Relaxed crystal structures

NaAuGe (Imm2), relaxed in PBE:
{"group": "Imm2", "cell": {"a": 4.491, "b": 7.372, "c": 7.614}, "sites": [["Na", "2a", 0, 0, 0], ["Na", "2b", 0, 0.5, 0.1254], ["Au", "4d", 0, 0.2027, 0.4064], ["Ge", "4d", 0, 0.3241, 0.7299]]}

BaAu2Ge2 (I4/mmm), relaxed in PBE:
{"group": "I4/mmm", "cell": {"a": 4.711, "c": 10.579}, "sites": [["Ba", "2a", 0, 0, 0], ["Au", "4d", 0, 0.5, 0.25], ["Ge", "4e", 0, 0, 0.3739]]}

BaLa2Au3Ge3 (P-6m2), relaxed in PBE:
{"group": "P-6m2", "cell": {"a": 4.52, "c": 13.085}, "sites": [["Ba", "1a", 0, 0, 0], ["La", "2g", 0, 0, 0.3401], ["Au", "2h", "1/3", "2/3", 0.183], ["Ge", "2i", "2/3", "1/3", 0.1928], ["Ge", "1d", "1/3", "2/3", 0.5], ["Au", "1f", "2/3", "1/3", 0.5]]}

BaLa2Au3Ge3 (P3m1), relaxed in PBE:
{"group": "P3m1", "cell": {"a": 4.52, "c": 13.079}, "sites": [["Ba", "1a", 0, 0, 0], ["La", "1a", 0, 0, 0.3414], ["La", "1a", 0, 0, 0.659], ["Au", "1b", "1/3", "2/3", 0.1837], ["Ge", "1c", "2/3", "1/3", 0.19], ["Ge", "1b", "1/3", "2/3", 0.4927], ["Au", "1c", "2/3", "1/3", 0.5067], ["Au", "1b", "1/3", "2/3", 0.8164], ["Ge", "1c", "2/3", "1/3", 0.8045]]}

CsLa2Au3Ge3 (P-6m2), relaxed in PBE:
{"group": "P-6m2", "cell": {"a": 4.486, "c": 14.217}, "sites": [["Cs", "1a", 0, 0, 0], ["La", "2g", 0, 0, 0.3505], ["Au", "2h", "1/3", "2/3", 0.2052], ["Ge", "2i", "2/3", "1/3", 0.2165], ["Ge", "1d", "1/3", "2/3", 0.5], ["Au", "1f", "2/3", "1/3", 0.5]]}

BaLaAu2Ge2 (P-3m1), relaxed in PBE:
{"group": "P-3m1", "cell": {"a": 4.514, "c": 9.019}, "sites": [["Ba", "1a", 0, 0, 0], ["La", "1b", 0, 0, 0.5], ["Au", "2d", "1/3", "2/3", 0.2678], ["Ge", "2d", "2/3", "1/3", 0.2777]]}

BaY2Au3Ge3 (P3m1), relaxed in PBE:
{"group": "P3m1", "cell": {"a": 4.51, "c": 12.076}, "sites": [["Ba", "1a", 0, 0, 0], ["Y", "1a", 0, 0, 0.3414], ["Y", "1a", 0, 0, 0.651], ["Au", "1b", "1/3", "2/3", 0.218], ["Ge", "1c", "2/3", "1/3", 0.1784], ["Ge", "1b", "1/3", "2/3", 0.4748], ["Au", "1c", "2/3", "1/3", 0.5255], ["Au", "1b", "1/3", "2/3", 0.7957], ["Ge", "1c", "2/3", "1/3", 0.7808]]}

BaY2Au3Ge3 (P-3m1), relaxed in PBE:
{"group": "P-3m1", "cell": {"a": 4.511, "c": 24.177}, "sites": [["Ba", "1a", 0, 0, 0], ["Ba", "1b", 0, 0, 0.5], ["Y", "2c", 0, 0, 0.1744], ["Y", "2c", 0, 0, 0.3295], ["Au", "2d", "1/3", "2/3", 0.1118], ["Ge", "2d", "2/3", "1/3", 0.0948], ["Ge", "2d", "1/3", "2/3", 0.2424], ["Au", "2d", "2/3", "1/3", 0.2652], ["Au", "2d", "1/3", "2/3", 0.4017], ["Ge", "2d", "2/3", "1/3", 0.3958]]}

BaYAu2Ge2 (P-6m2), relaxed in PBE:
{"group": "P-6m2", "cell": {"a": 4.558, "c": 8.223}, "sites": [["Ba", "1a", 0, 0, 0], ["Y", "1b", 0, 0, 0.5], ["Au", "2h", "1/3", "2/3", 0.3066], ["Ge", "2i", "2/3", "1/3", 0.2784]]}

Ba2AuGe (Imma), relaxed in PBE:
{"group": "Imma", "cell": {"a": 5.081, "b": 4.415, "c": 24.179}, "sites": [["Ba", "4e", 0, 0.25, 0.5678], ["Ba", "4e", 0, 0.25, 0.1822], ["Ge", "4e", 0, 0.25, 0.0325], ["Au", "4e", 0, 0.25, 0.7114]]}
